Relaxed structures from a DFT study of an O vacancy holding one H in amorphous InGaZnO4

They can include metastable forms and reference structures, such as a clean host or a free molecule. Learned potentials proposed many of the starting structures, and made any amorphous part.

A periodic cell (Ga24HIn24O95Zn24, charge +1), relaxed in r2SCAN:
168
Lattice="12.855 0 0 0 12.855 0 0 0 12.855" pbc="T T T"
O 5.453 7.548 0.131
O 0.724 7.612 0.254
O 11.167 8.646 0.325
In 2.724 7.847 0.376
O 8.277 7.383 0.487
O 2.748 9.895 0.657
O 0.81 3.96 1.035
In 7.962 11.542 0.985
Ga 5.874 0.777 1.119
Zn 11.279 10.475 1.108
O 0.233 11.174 1.063
Zn 7.986 3.418 1.169
In 5.091 5.807 1.301
Ga 6.648 8.573 1.273
Zn 4.292 11.073 1.261
Zn 0.644 0.409 1.45
Ga 10.295 1.071 1.447
In 11.674 4.206 1.518
Zn 2.449 3.013 1.589
Zn 12.388 7.532 1.699
O 4.383 1.724 1.807
O 9.893 2.908 1.754
Zn 9.398 6.628 1.796
O 6.61 4.596 1.931
O 2.673 12.098 2.034
O 7.031 1.945 2.112
O 11.196 6.127 2.058
O 3.424 6.915 2.077
O 5.22 9.577 2.14
O 6.177 12.087 2.091
O 7.864 9.796 2.343
O 11.8 0.599 2.368
O 9.122 12.81 2.399
O 3.712 4.276 2.551
In 1.523 10.493 2.69
O 1.581 1.657 2.84
O 6.245 7.149 2.784
O 10.618 10.45 3.001
In 5.505 3.106 3.066
O 0.382 8.613 3.099
O 8.824 5.336 3.184
In 3.363 0.651 3.376
Ga 2.981 5.659 3.439
H 9.653 7.853 3.36
Zn 4.595 8.219 3.474
Ga 9.194 9.378 3.541
Zn 7.887 0.916 3.6
O 11.805 3.739 3.627
Ga 7.055 5.722 3.69
O 1.207 6.051 3.731
In 6.28 10.771 3.709
Zn 10.799 12.355 3.787
Zn 10.004 2.872 3.888
O 2.809 9.33 3.874
Zn 11.981 9.61 4.173
O 0.176 11.264 4.247
In 0.098 1.831 4.339
Ga 1.707 7.866 4.3
O 4.393 11.998 4.492
O 4.476 2.005 4.615
O 6.024 4.5 4.623
Ga 0.062 4.888 4.591
O 10.951 1.327 4.737
O 8.299 2.509 4.66
O 3.511 6.91 4.737
In 9.848 5.974 4.836
O 7.073 12.508 4.898
O 5.463 9.339 5.041
O 8.202 9.808 5.016
O 1.053 3.53 5.311
O 7.87 6.662 5.33
Zn 3.744 10.345 5.302
O 11.768 5.976 5.523
O 10.988 8.929 5.636
In 5.366 0.486 5.83
O 10.085 11.88 5.819
O 0.902 0.654 5.898
Zn 4.817 3.621 5.878
O 1.17 8.102 6.039
Ga 0.681 11.725 5.963
Zn 8.195 11.501 6.1
In 7.044 8.503 6.215
O 2.269 10.95 6.429
O 9.412 4.741 6.524
Zn 10.522 0.861 6.57
In 7.905 2.906 6.639
O 3.462 4.706 6.574
Zn 12.229 7.703 6.559
Ga 10.747 10.409 6.714
In 3.93 6.743 6.862
O 5.804 2.292 6.953
Ga 1.893 3.811 6.964
Ga 7.875 5.799 7.12
O 5.986 6.872 7.222
Ga 1.982 9.316 7.171
O 12.416 10.949 7.293
O 8.71 1.114 7.413
O 3.859 8.999 7.362
Zn 11.376 5.183 7.531
O 7.118 10.381 7.497
O 11.794 1.793 7.657
O 0.582 4.839 7.747
O 4.72 12.677 7.685
Zn 0.83 1.163 7.834
O 2.463 2.292 7.855
O 8.325 7.383 7.993
O 7.36 4.316 8.143
O 11.425 7.044 8.101
O 9.787 10.057 8.217
In 5.109 10.698 8.234
In 4.41 1.854 8.57
O 2.87 6.779 8.652
O 1.206 9.115 8.775
Zn 6.705 7.286 9.09
In 9.99 8.047 9.147
Ga 8.236 10.634 9.145
Ga 8.556 1.062 9.233
Ga 11.408 2.635 9.206
O 0.985 12.568 9.213
O 11.127 4.447 9.325
In 1.193 5.881 9.427
In 12.637 10.54 9.479
In 3.084 8.598 9.73
Zn 2.739 12.081 9.676
O 6.902 1.654 9.834
O 3.758 10.54 9.804
O 4.729 3.465 9.925
O 6.473 11.151 9.914
O 9.815 2.127 9.988
O 8.933 12.237 9.983
O 5.355 8.236 10.087
O 0.029 2.166 10.196
In 6.787 3.826 10.155
O 4.061 0.662 10.316
O 8.304 9.102 10.266
O 11.244 9.131 10.485
O 6.636 5.944 10.583
O 1.877 4.44 10.772
Ga 11.142 5.497 10.841
O 12.623 6.597 10.77
O 11.789 12.047 10.786
Ga 0.285 0.447 10.93
In 6.048 0.024 10.976
O 9.726 6.674 10.955
Zn 6.366 9.526 11.075
O 0.859 9.701 11.247
Ga 3.551 3.913 11.268
Ga 5.025 6.757 11.34
O 3.189 7.285 11.328
Ga 10.122 12.354 11.446
Ga 12.5 8.289 11.705
O 1.953 12.349 11.679
Zn 9.759 2.842 11.796
In 0.585 3.254 11.942
Zn 8.146 5.97 11.898
O 8.107 3.943 12.027
Ga 3.274 0.751 12.072
In 9.351 8.905 12.111
O 11.297 4.136 12.161
O 4.572 5.088 12.235
O 2.909 2.516 12.397
O 10.088 1.021 12.49
O 0.299 1.266 12.625
Ga 1.451 10.787 12.554
O 7.209 0.356 12.653
O 7.186 9.822 12.733
O 9.754 11.037 12.737
O 4.649 12.6 12.75

A periodic cell (Ga24HIn24O95Zn24, charge +1), relaxed in HSE06:
168
Lattice="12.855 0 0 0 12.855 0 0 0 12.855" pbc="T T T"
O 5.455 7.548 0.137
O 0.707 7.583 0.223
O 11.165 8.665 0.302
In 2.692 7.832 0.356
O 8.293 7.392 0.473
O 2.732 9.869 0.656
O 0.78 3.914 1.038
In 7.954 11.535 0.987
Ga 5.868 0.765 1.127
Zn 11.274 10.493 1.096
O 0.241 11.168 1.078
Zn 7.963 3.427 1.161
In 5.086 5.824 1.308
Ga 6.646 8.58 1.269
Zn 4.278 11.057 1.252
Ga 10.255 1.069 1.417
Zn 0.608 0.41 1.459
In 11.659 4.2 1.513
Zn 2.43 2.999 1.608
O 9.889 2.909 1.735
Zn 12.387 7.536 1.682
O 4.379 1.71 1.819
Zn 9.403 6.665 1.821
O 6.588 4.606 1.934
O 11.2 6.119 2.002
O 2.682 12.08 2.039
O 7.004 1.96 2.098
O 3.399 6.905 2.051
O 5.224 9.586 2.138
O 6.199 12.095 2.113
O 11.75 0.574 2.317
O 7.858 9.793 2.345
O 9.094 12.816 2.381
O 3.686 4.274 2.568
In 1.529 10.491 2.692
O 6.223 7.149 2.775
O 1.569 1.632 2.876
O 10.602 10.469 2.989
In 5.487 3.114 3.052
O 0.383 8.61 3.094
O 8.815 5.374 3.192
In 3.367 0.639 3.365
Ga 2.957 5.671 3.425
H 9.678 7.871 3.353
Zn 4.588 8.228 3.467
Ga 9.19 9.389 3.544
Zn 7.845 0.9 3.583
O 11.81 3.734 3.621
Ga 7.044 5.736 3.689
In 6.277 10.767 3.708
O 1.19 6.05 3.76
Zn 10.793 12.374 3.764
Zn 10.021 2.822 3.879
O 2.801 9.325 3.868
Zn 11.98 9.644 4.135
O 0.205 11.267 4.25
Ga 1.699 7.873 4.307
In 0.139 1.844 4.403
O 4.375 12.007 4.495
O 4.478 1.998 4.599
O 6.039 4.487 4.611
Ga 0.031 4.889 4.594
O 11.011 1.314 4.734
O 8.325 2.447 4.659
O 3.494 6.913 4.726
In 9.785 5.912 4.898
O 7.04 12.497 4.906
O 5.465 9.345 5.033
O 8.189 9.818 5.009
O 7.843 6.707 5.316
Zn 3.738 10.347 5.29
O 1.006 3.557 5.383
O 11.714 5.918 5.574
O 10.975 8.982 5.596
In 5.347 0.487 5.823
O 10.079 11.896 5.834
O 0.924 0.635 5.924
Zn 4.827 3.611 5.861
O 1.157 8.106 6.042
Ga 0.688 11.711 5.973
Zn 8.19 11.505 6.086
In 7.042 8.516 6.211
O 2.267 10.927 6.429
O 3.483 4.714 6.549
O 9.201 4.677 6.461
Zn 12.184 7.748 6.497
Zn 10.518 0.884 6.567
In 7.878 2.913 6.62
Ga 10.744 10.427 6.717
In 3.935 6.742 6.84
O 5.79 2.276 6.95
Ga 1.934 3.831 6.991
Ga 7.779 5.793 7.116
O 5.976 6.874 7.206
Ga 1.989 9.302 7.18
O 12.421 10.928 7.303
O 8.714 1.155 7.415
O 3.869 8.999 7.358
O 7.106 10.374 7.5
Zn 11.635 5.271 7.62
O 11.812 1.8 7.654
O 4.719 12.682 7.677
Zn 0.848 1.164 7.849
O 2.488 2.303 7.864
O 0.72 4.898 7.851
O 8.297 7.361 8.001
O 11.396 7.121 8.057
O 7.28 4.311 8.158
O 9.759 10.044 8.192
In 5.129 10.726 8.229
In 4.421 1.85 8.583
O 2.953 6.78 8.663
O 1.269 9.137 8.808
Zn 6.685 7.259 9.095
In 9.961 8.046 9.142
Ga 8.244 10.642 9.143
Ga 8.561 1.079 9.227
Ga 11.41 2.636 9.195
O 1.002 12.561 9.223
O 11.143 4.449 9.293
In 1.345 5.901 9.55
In 12.651 10.521 9.488
In 3.163 8.604 9.702
Zn 2.754 12.069 9.696
O 3.8 10.543 9.794
O 6.915 1.651 9.851
O 6.492 11.171 9.914
O 9.818 2.147 9.971
O 4.736 3.431 9.968
O 8.951 12.249 9.956
O 5.371 8.232 10.111
O 0.018 2.16 10.202
In 6.784 3.826 10.154
O 4.08 0.654 10.326
O 8.321 9.122 10.279
O 11.247 9.121 10.451
O 6.622 5.935 10.6
O 12.643 6.599 10.732
O 1.908 4.41 10.844
Ga 11.168 5.494 10.815
O 11.789 12.043 10.77
Ga 0.289 0.435 10.916
O 9.747 6.659 10.93
In 6.06 0.032 10.98
Zn 6.384 9.546 11.066
Ga 3.58 3.871 11.325
O 3.185 7.292 11.312
O 0.822 9.716 11.268
Ga 5.026 6.755 11.357
Ga 10.124 12.353 11.428
Ga 12.485 8.288 11.686
O 1.971 12.326 11.68
Zn 9.761 2.853 11.779
In 0.572 3.228 11.949
Zn 8.164 5.975 11.878
O 8.105 3.944 12.019
Ga 3.281 0.726 12.08
O 11.314 4.136 12.137
In 9.347 8.916 12.119
O 4.559 5.099 12.259
O 2.933 2.482 12.431
O 10.078 1.022 12.462
O 0.337 1.243 12.607
Ga 1.445 10.783 12.565
O 7.198 0.339 12.661
O 7.187 9.825 12.739
O 9.743 11.046 12.724
O 4.658 12.586 12.758

A periodic cell (Ga24HIn24O95Zn24, net moment 1 μB), relaxed in r2SCAN:
168
Lattice="12.855 0 0 0 12.855 0 0 0 12.855" pbc="T T T"
O 5.333 7.637 0.18
O 0.766 7.551 0.431
O 8.154 7.802 0.374
In 2.786 7.888 0.36
O 11.049 8.386 0.379
O 2.839 9.951 0.606
Zn 4.589 10.869 0.776
O 9.365 5.279 0.854
In 7.998 11.635 0.932
Ga 5.97 0.912 1.086
O 0.586 4.107 1.082
Zn 11.229 10.257 1.103
O 0.154 10.95 1.084
Zn 8.166 3.699 1.195
Ga 6.616 8.739 1.185
In 5.125 5.89 1.393
Zn 0.756 0.5 1.497
Ga 10.443 1.016 1.468
In 11.347 4.375 1.483
Zn 9.736 7.073 1.482
Zn 2.274 3.261 1.669
O 4.503 1.794 1.827
O 7.129 2.173 1.947
O 9.975 2.776 1.856
O 2.348 12.287 2.026
O 3.39 6.988 2.126
Zn 12.819 7.105 2.058
O 6.746 4.824 2.193
O 5.203 9.71 2.196
O 7.816 9.926 2.225
O 6.463 12.4 2.254
O 11.932 0.55 2.429
O 9.239 12.77 2.389
O 3.749 4.351 2.573
O 11.225 6.223 2.608
In 1.475 10.556 2.74
O 1.633 1.89 2.92
O 6.141 7.29 2.863
O 10.599 10.362 2.975
In 5.625 3.156 3.1
H 9.383 7.832 3.118
O 0.45 8.613 3.214
In 3.383 0.744 3.274
Zn 7.817 0.848 3.426
Ga 9.097 9.369 3.416
Ga 2.993 5.721 3.476
Zn 4.549 8.357 3.489
O 11.776 3.724 3.677
O 1.188 6.068 3.737
In 6.239 10.885 3.687
Ga 6.864 5.896 3.833
Zn 10.895 12.285 3.801
Zn 9.977 2.72 3.916
O 2.813 9.433 3.913
Zn 11.919 9.528 4.165
O 0.068 11.229 4.32
In 0.098 1.857 4.37
Ga 1.772 7.944 4.405
O 4.349 12.084 4.418
O 4.51 2.057 4.591
O 8.185 2.418 4.564
Ga 0.052 4.867 4.612
In 9.925 5.652 4.577
O 5.982 4.561 4.74
O 10.966 1.262 4.767
O 3.491 6.972 4.785
O 8.179 9.83 4.922
O 7.046 12.517 4.952
O 5.442 9.459 5.081
O 7.943 6.694 5.163
Zn 3.738 10.47 5.315
O 1.027 3.552 5.425
O 11.752 5.846 5.673
O 10.963 8.895 5.665
In 5.336 0.517 5.817
O 0.895 0.636 5.915
Zn 4.76 3.592 5.903
O 10.118 11.835 5.873
Ga 0.646 11.713 6.008
O 1.193 8.093 6.128
Zn 8.222 11.511 6.055
In 7.067 8.536 6.153
O 9.182 4.614 6.316
Zn 12.202 7.663 6.498
O 2.255 10.952 6.454
Zn 10.538 0.836 6.604
In 7.858 2.881 6.577
O 3.462 4.743 6.581
Ga 10.777 10.368 6.756
In 3.994 6.751 6.896
O 5.776 2.288 6.971
Ga 1.938 3.813 7.042
Ga 7.84 5.77 7.027
O 6.068 6.892 7.153
Ga 1.996 9.33 7.233
O 8.714 1.114 7.382
O 3.883 9.012 7.429
O 12.444 10.882 7.365
O 7.167 10.357 7.463
Zn 11.683 5.213 7.608
O 11.831 1.752 7.681
O 4.684 12.673 7.667
Zn 0.878 1.152 7.858
O 2.529 2.266 7.866
O 8.404 7.313 7.934
O 0.728 4.8 7.983
O 7.321 4.324 8.133
O 11.659 7.081 8.195
In 5.14 10.719 8.198
O 9.828 9.976 8.263
In 4.466 1.842 8.641
O 2.943 6.777 8.677
O 1.322 9.171 8.885
In 10.061 7.96 9.075
Ga 8.247 10.609 9.107
Ga 8.53 1.025 9.198
Ga 11.405 2.601 9.217
O 11.045 4.413 9.242
Zn 6.902 7.288 9.191
O 1.022 12.561 9.253
In 1.347 5.913 9.621
In 12.664 10.468 9.568
O 6.845 1.587 9.739
In 3.23 8.594 9.725
Zn 2.764 12.051 9.738
O 6.504 11.203 9.833
O 3.863 10.558 9.872
O 8.981 12.194 9.936
O 9.842 2.002 9.99
O 4.735 3.459 10.024
In 6.809 3.839 10.136
O 5.407 8.189 10.08
O 0.036 2.167 10.221
O 8.186 9.082 10.231
O 4.032 0.671 10.392
O 11.228 9.038 10.553
O 6.713 5.972 10.689
Ga 11.113 5.423 10.798
O 11.836 11.994 10.831
Ga 0.302 0.449 10.949
O 1.927 4.43 10.937
O 12.634 6.501 10.896
O 9.722 6.644 10.877
In 6.031 0.013 10.974
Zn 6.294 9.603 11.034
O 3.2 7.239 11.315
Ga 3.6 3.883 11.417
Ga 5.089 6.742 11.383
O 0.798 9.591 11.372
Ga 10.141 12.306 11.421
O 1.95 12.319 11.729
Zn 9.681 2.729 11.792
O 8.033 3.769 11.867
Ga 12.498 8.15 11.867
In 9.453 8.843 11.898
In 0.51 3.275 12.009
O 11.277 4.029 12.054
Zn 8.305 5.834 12.065
Ga 3.241 0.757 12.167
O 4.629 5.099 12.351
O 10.136 0.929 12.516
O 2.89 2.521 12.54
O 7.237 0.408 12.591
Ga 1.413 10.763 12.606
O 0.307 1.267 12.654
O 9.696 10.918 12.651
O 6.477 10.266 12.778
O 4.672 12.658 12.821

A periodic cell (Ga24HIn24O95Zn24, net moment 1 μB), relaxed in HSE06:
168
Lattice="12.855 0 0 0 12.855 0 0 0 12.855" pbc="T T T"
O 5.372 7.623 0.184
In 2.775 7.885 0.35
O 0.77 7.551 0.415
O 8.179 7.832 0.38
O 11.059 8.396 0.361
O 2.878 9.936 0.546
Zn 4.609 10.854 0.749
O 9.344 5.262 0.845
In 7.989 11.634 0.936
Ga 5.957 0.9 1.099
O 0.569 4.074 1.074
Zn 11.228 10.266 1.101
O 0.178 10.895 1.091
Zn 8.151 3.695 1.216
Ga 6.631 8.754 1.166
Ga 10.402 1.004 1.437
In 5.131 5.899 1.394
Zn 0.738 0.507 1.507
In 11.342 4.365 1.478
Zn 9.735 7.056 1.467
Zn 2.256 3.248 1.679
O 4.485 1.773 1.843
O 9.982 2.77 1.851
O 7.095 2.171 1.97
Zn 12.81 7.137 2.046
O 3.389 6.983 2.1
O 2.32 12.276 2.051
O 6.715 4.811 2.202
O 5.217 9.698 2.186
O 7.811 9.931 2.232
O 6.444 12.381 2.248
O 11.884 0.478 2.343
O 9.204 12.777 2.371
O 3.726 4.354 2.582
O 11.238 6.206 2.56
In 1.443 10.565 2.77
O 1.619 1.876 2.949
O 6.111 7.253 2.891
O 10.585 10.358 2.973
In 5.577 3.153 3.09
H 9.386 7.822 3.15
O 0.435 8.617 3.235
In 3.371 0.728 3.275
Zn 7.805 0.849 3.435
Ga 9.084 9.368 3.419
Ga 2.981 5.74 3.458
Zn 4.545 8.358 3.477
O 11.799 3.716 3.687
O 1.185 6.079 3.739
In 6.219 10.885 3.676
Zn 10.937 12.286 3.777
Zn 10.032 2.677 3.91
Ga 6.838 5.87 3.851
O 2.797 9.426 3.892
Zn 11.901 9.539 4.169
O 0.055 11.24 4.34
Ga 1.761 7.947 4.415
O 4.335 12.087 4.416
In 0.155 1.893 4.451
O 4.494 2.043 4.593
O 8.258 2.379 4.59
Ga 0.041 4.888 4.606
In 9.904 5.652 4.602
O 6.003 4.504 4.742
O 11.053 1.233 4.758
O 3.474 6.97 4.785
O 8.171 9.805 4.93
O 7.018 12.504 4.95
O 5.436 9.465 5.065
O 7.907 6.682 5.18
Zn 3.722 10.467 5.293
O 1.032 3.599 5.454
O 11.742 5.855 5.669
O 10.968 8.924 5.682
In 5.321 0.512 5.811
O 0.937 0.628 5.942
Zn 4.759 3.579 5.91
O 10.097 11.842 5.894
Zn 8.207 11.491 6.035
Ga 0.64 11.714 6.03
O 1.191 8.099 6.137
In 7.037 8.536 6.145
O 9.16 4.612 6.314
O 2.239 10.928 6.436
Zn 12.191 7.678 6.498
Zn 10.538 0.846 6.594
In 7.85 2.884 6.565
O 3.486 4.752 6.606
Ga 10.77 10.388 6.772
In 3.984 6.761 6.896
O 5.773 2.267 6.972
Ga 7.841 5.77 7.029
Ga 1.957 3.844 7.065
O 6.046 6.913 7.154
Ga 2.006 9.324 7.244
O 8.728 1.155 7.386
O 3.889 9.019 7.424
O 12.43 10.906 7.389
O 7.145 10.345 7.469
Zn 11.726 5.245 7.628
O 11.845 1.769 7.668
O 4.678 12.668 7.654
Zn 0.893 1.16 7.879
O 2.54 2.292 7.877
O 0.762 4.833 8.014
O 8.382 7.3 7.953
O 7.295 4.324 8.116
O 11.617 7.106 8.186
In 5.147 10.734 8.203
O 9.803 9.971 8.254
In 4.464 1.838 8.64
O 2.939 6.801 8.675
O 1.348 9.209 8.9
In 10.032 7.97 9.077
Ga 8.245 10.617 9.107
Ga 8.54 1.038 9.192
Ga 11.413 2.608 9.203
O 11.068 4.418 9.239
Zn 6.849 7.252 9.164
O 1.038 12.57 9.267
In 12.666 10.467 9.581
O 6.861 1.588 9.744
In 1.394 5.909 9.661
In 3.251 8.598 9.724
O 6.51 11.225 9.835
Zn 2.775 12.043 9.758
O 3.879 10.55 9.857
O 8.989 12.205 9.92
O 9.851 2.019 9.968
O 4.742 3.441 10.036
In 6.805 3.834 10.119
O 5.411 8.187 10.096
O 0.026 2.167 10.225
O 8.204 9.11 10.248
O 4.052 0.667 10.388
O 11.223 9.041 10.538
O 6.698 5.954 10.678
Ga 11.136 5.438 10.782
O 11.836 12.002 10.821
Ga 0.308 0.448 10.944
O 12.653 6.516 10.875
O 9.737 6.644 10.873
In 6.046 0.03 10.977
O 1.94 4.418 10.96
Zn 6.321 9.61 11.019
O 3.214 7.25 11.316
Ga 3.617 3.873 11.434
Ga 5.101 6.742 11.395
O 0.777 9.608 11.376
Ga 10.14 12.307 11.409
O 1.965 12.308 11.734
Zn 9.689 2.748 11.765
O 8.026 3.762 11.839
Ga 12.498 8.159 11.857
In 9.466 8.857 11.9
In 0.504 3.271 12.003
O 11.288 4.049 12.047
Zn 8.325 5.805 12.034
Ga 3.247 0.753 12.158
O 4.623 5.109 12.362
O 10.126 0.939 12.486
O 2.922 2.512 12.546
O 7.225 0.402 12.605
O 0.361 1.268 12.637
Ga 1.432 10.755 12.612
O 9.693 10.932 12.649
O 6.486 10.268 12.772
O 4.675 12.666 12.817

A periodic cell (Ga24HIn24O95Zn24, charge -1), relaxed in r2SCAN:
168
Lattice="12.855 0 0 0 12.855 0 0 0 12.855" pbc="T T T"
O 5.387 7.601 0.216
O 0.888 7.677 0.399
O 8.215 7.799 0.432
In 2.922 7.968 0.424
O 11.13 8.422 0.362
O 2.954 10.033 0.596
O 9.348 5.238 0.83
Zn 4.721 10.937 0.892
In 7.962 11.61 0.932
O 0.622 4.121 1.026
Ga 5.95 0.883 1.099
Zn 11.26 10.282 1.117
O 0.205 10.926 1.059
Zn 8.169 3.637 1.214
Ga 6.661 8.693 1.23
Ga 10.37 0.972 1.449
In 11.371 4.348 1.439
In 5.15 5.852 1.407
Zn 0.73 0.499 1.48
Zn 9.751 7.01 1.52
Zn 2.267 3.271 1.653
O 4.469 1.797 1.79
O 9.966 2.747 1.846
Zn 12.831 7.189 1.94
O 2.328 12.288 2.036
O 7.117 2.047 2.079
O 6.714 4.697 2.106
O 6.176 12.177 2.079
O 3.454 6.969 2.163
O 5.234 9.57 2.244
O 11.866 0.435 2.329
O 7.841 9.922 2.26
O 11.331 6.207 2.442
O 9.138 12.757 2.38
O 3.727 4.331 2.6
In 1.479 10.552 2.747
O 1.625 1.871 2.883
O 6.252 7.169 2.912
O 10.617 10.375 2.993
In 5.573 3.135 3.088
H 9.459 7.844 3.177
O 0.44 8.635 3.198
In 3.382 0.726 3.26
Zn 7.914 0.913 3.541
Ga 3.01 5.713 3.511
Ga 9.121 9.371 3.455
O 11.862 3.678 3.596
Zn 4.633 8.25 3.569
O 1.215 6.104 3.729
In 6.248 10.835 3.694
Ga 7.087 5.769 3.815
Zn 10.982 12.261 3.807
Zn 10.099 2.731 3.901
O 2.819 9.407 3.899
Zn 11.931 9.52 4.192
O 0.069 11.248 4.334
In 0.182 1.893 4.405
Ga 1.764 7.934 4.386
O 4.341 12.069 4.426
Ga 0.023 4.914 4.541
In 9.759 5.524 4.521
O 4.476 2.046 4.596
O 11.068 1.231 4.745
O 8.374 2.427 4.684
O 6.086 4.473 4.715
O 3.509 6.96 4.827
O 8.148 9.826 4.936
O 7.046 12.532 4.886
O 5.428 9.451 5.122
O 1.091 3.621 5.324
Zn 3.717 10.452 5.305
O 7.853 6.689 5.39
O 11.658 5.864 5.531
O 10.971 8.927 5.7
In 5.33 0.513 5.805
O 0.959 0.655 5.935
Zn 4.807 3.623 5.899
O 10.083 11.851 5.872
Zn 8.191 11.507 6.048
Ga 0.653 11.738 6.022
O 1.143 8.089 6.096
In 7.034 8.521 6.202
Zn 12.155 7.587 6.461
O 2.236 10.925 6.453
Zn 10.526 0.851 6.575
In 7.905 2.92 6.64
O 3.49 4.738 6.619
O 9.382 4.656 6.554
Ga 10.764 10.402 6.772
O 5.797 2.284 6.957
Ga 1.912 3.843 6.992
In 3.982 6.756 6.964
Ga 7.932 5.799 7.128
Ga 1.964 9.296 7.219
O 6.017 6.964 7.329
O 8.713 1.109 7.394
O 3.838 8.994 7.45
O 12.415 10.967 7.371
Zn 11.345 5.135 7.473
O 7.151 10.376 7.478
O 11.814 1.791 7.651
O 4.685 12.667 7.651
O 0.567 4.775 7.805
Zn 0.861 1.185 7.881
O 2.5 2.307 7.851
O 7.295 4.343 8.143
O 8.421 7.328 8.056
O 11.64 6.983 8.173
In 5.108 10.705 8.213
O 9.819 9.988 8.275
In 4.444 1.873 8.599
O 2.812 6.779 8.684
O 1.243 9.139 8.85
In 10.113 7.978 9.096
Ga 8.231 10.609 9.127
Ga 8.531 1.028 9.209
Ga 11.412 2.625 9.208
Zn 6.856 7.303 9.221
O 1.004 12.567 9.248
O 11.079 4.434 9.29
In 1.108 5.907 9.436
In 12.678 10.52 9.555
O 6.848 1.605 9.742
Zn 2.754 12.078 9.725
In 3.142 8.584 9.761
O 3.797 10.549 9.847
O 6.47 11.207 9.85
O 8.957 12.199 9.95
O 9.844 2.023 9.97
O 4.714 3.493 9.983
O 5.383 8.216 10.113
O 0.05 2.159 10.187
In 6.782 3.845 10.158
O 4.017 0.701 10.329
O 8.199 9.127 10.294
O 11.271 9.068 10.541
O 6.714 5.973 10.726
O 1.865 4.478 10.794
Ga 11.1 5.446 10.84
O 11.816 12.015 10.825
O 12.614 6.535 10.919
O 9.717 6.67 10.912
In 6.023 0.04 10.971
Ga 0.287 0.458 10.964
Zn 6.298 9.607 11.061
Ga 3.537 3.973 11.33
O 0.868 9.657 11.33
Ga 5.087 6.759 11.404
O 3.237 7.292 11.373
Ga 10.122 12.291 11.429
O 1.946 12.373 11.72
Zn 9.679 2.734 11.777
O 8.01 3.733 11.875
Ga 12.573 8.212 11.855
In 9.493 8.83 11.927
In 0.54 3.295 11.96
Ga 3.244 0.823 12.107
O 11.284 4.016 12.051
Zn 8.296 5.817 12.086
O 4.587 5.108 12.337
O 10.098 0.93 12.494
O 2.856 2.581 12.458
O 7.236 0.415 12.607
O 0.281 1.299 12.648
Ga 1.499 10.787 12.605
O 9.702 10.92 12.675
O 4.662 12.713 12.741
O 6.5 10.225 12.812
